Relaxed structures: Zr3Ni4Si3Ge

Biaxial strain was applied to Zr3Ni4Si3Ge in the (001) plane. Positive strain is tensile. Indices refer to the conventional cell of the ordered crystal (Imm2). The atoms and the rest of the lattice relaxed, so that the only stress is the imposed one.

Zr3Ni4Si3Ge (Imm2), -1% biaxial strain in the (001) plane, relaxed in r2SCAN (VASP):
{"group": "Imm2", "cell": {"a": 3.825, "b": 12.635, "c": 6.443}, "sites": [["Ge", "2b", 0, 0.5, 0.1977], ["Ni", "4d", 0, 0.3183, 0.3011], ["Ni", "4d", 0, 0.3239, 0.698], ["Si", "2b", 0, 0.5, 0.8038], ["Si", "4d", 0, 0.2137, 0.9985], ["Zr", "2a", 0, 0, 0.0058], ["Zr", "4d", 0, 0.1275, 0.4987]]}

Zr3Ni4Si3Ge (Imm2), -1% biaxial strain in the (001) plane, relaxed in PBEsol (GPAW):
{"group": "Imm2", "cell": {"a": 3.807, "b": 12.564, "c": 6.418}, "sites": [["Ge", "2b", 0, 0.5, 0.1987], ["Ni", "4d", 0, 0.3187, 0.3012], ["Ni", "4d", 0, 0.3239, 0.6978], ["Si", "2b", 0, 0.5, 0.8032], ["Si", "4d", 0, 0.214, 0.9985], ["Zr", "2a", 0, 0, 0.0055], ["Zr", "4d", 0, 0.1268, 0.4988]]}

Zr3Ni4Si3Ge (Imm2), -2% biaxial strain in the (001) plane, relaxed in r2SCAN (VASP):
{"group": "Imm2", "cell": {"a": 3.786, "b": 12.507, "c": 6.49}, "sites": [["Ge", "2b", 0, 0.5, 0.1977], ["Ni", "4d", 0, 0.3183, 0.3013], ["Ni", "4d", 0, 0.3237, 0.6978], ["Si", "2b", 0, 0.5, 0.8037], ["Si", "4d", 0, 0.2137, 0.9987], ["Zr", "2a", 0, 0, 0.0057], ["Zr", "4d", 0, 0.1272, 0.4986]]}

Zr3Ni4Si3Ge (Imm2), -2% biaxial strain in the (001) plane, relaxed in PBEsol (GPAW):
{"group": "Imm2", "cell": {"a": 3.768, "b": 12.437, "c": 6.467}, "sites": [["Ge", "2b", 0, 0.5, 0.8014], ["Ni", "4d", 0, 0.3187, 0.6986], ["Ni", "4d", 0, 0.3237, 0.3023], ["Si", "2b", 0, 0.5, 0.1969], ["Si", "4d", 0, 0.2141, 0.0013], ["Zr", "2a", 0, 0, 0.9947], ["Zr", "4d", 0, 0.1266, 0.5013]]}

Zr3Ni4Si3Ge (Imm2), -3% biaxial strain in the (001) plane, relaxed in r2SCAN (VASP):
{"group": "Imm2", "cell": {"a": 3.748, "b": 12.379, "c": 6.54}, "sites": [["Ge", "2b", 0, 0.5, 0.1978], ["Ni", "4d", 0, 0.3183, 0.3014], ["Ni", "4d", 0, 0.3235, 0.6977], ["Si", "2b", 0, 0.5, 0.8034], ["Si", "4d", 0, 0.2137, 0.9989], ["Zr", "2a", 0, 0, 0.0056], ["Zr", "4d", 0, 0.1269, 0.4985]]}

Zr3Ni4Si3Ge (Imm2), -3% biaxial strain in the (001) plane, relaxed in PBEsol (GPAW):
{"group": "Imm2", "cell": {"a": 3.73, "b": 12.311, "c": 6.518}, "sites": [["Ge", "2b", 0, 0.5, 0.1985], ["Ni", "4d", 0, 0.3186, 0.3016], ["Ni", "4d", 0, 0.3235, 0.6976], ["Si", "2b", 0, 0.5, 0.803], ["Si", "4d", 0, 0.2141, 0.9989], ["Zr", "2a", 0, 0, 0.0052], ["Zr", "4d", 0, 0.1263, 0.4986]]}

Zr3Ni4Si3Ge (Imm2), -3% biaxial strain in the (001) plane, other dimensions held, relaxed in r2SCAN (VASP):
{"group": "Imm2", "cell": {"a": 3.748, "b": 12.379, "c": 6.399}, "sites": [["Ge", "2b", 0, 0.5, 0.1978], ["Ni", "4d", 0, 0.3186, 0.3012], ["Ni", "4d", 0, 0.3239, 0.6978], ["Si", "2b", 0, 0.5, 0.8037], ["Si", "4d", 0, 0.2135, 0.9986], ["Zr", "2a", 0, 0, 0.0056], ["Zr", "4d", 0, 0.1269, 0.4988]]}

Zr3Ni4Si3Ge (Imm2), -3% biaxial strain in the (001) plane, other dimensions held, relaxed in PBEsol (GPAW):
{"group": "Imm2", "cell": {"a": 3.73, "b": 12.311, "c": 6.372}, "sites": [["Ge", "2b", 0, 0.5, 0.1988], ["Ni", "4d", 0, 0.3189, 0.3012], ["Ni", "4d", 0, 0.3239, 0.6977], ["Si", "2b", 0, 0.5, 0.8031], ["Si", "4d", 0, 0.2138, 0.9986], ["Zr", "2a", 0, 0, 0.0053], ["Zr", "4d", 0, 0.1264, 0.4989]]}
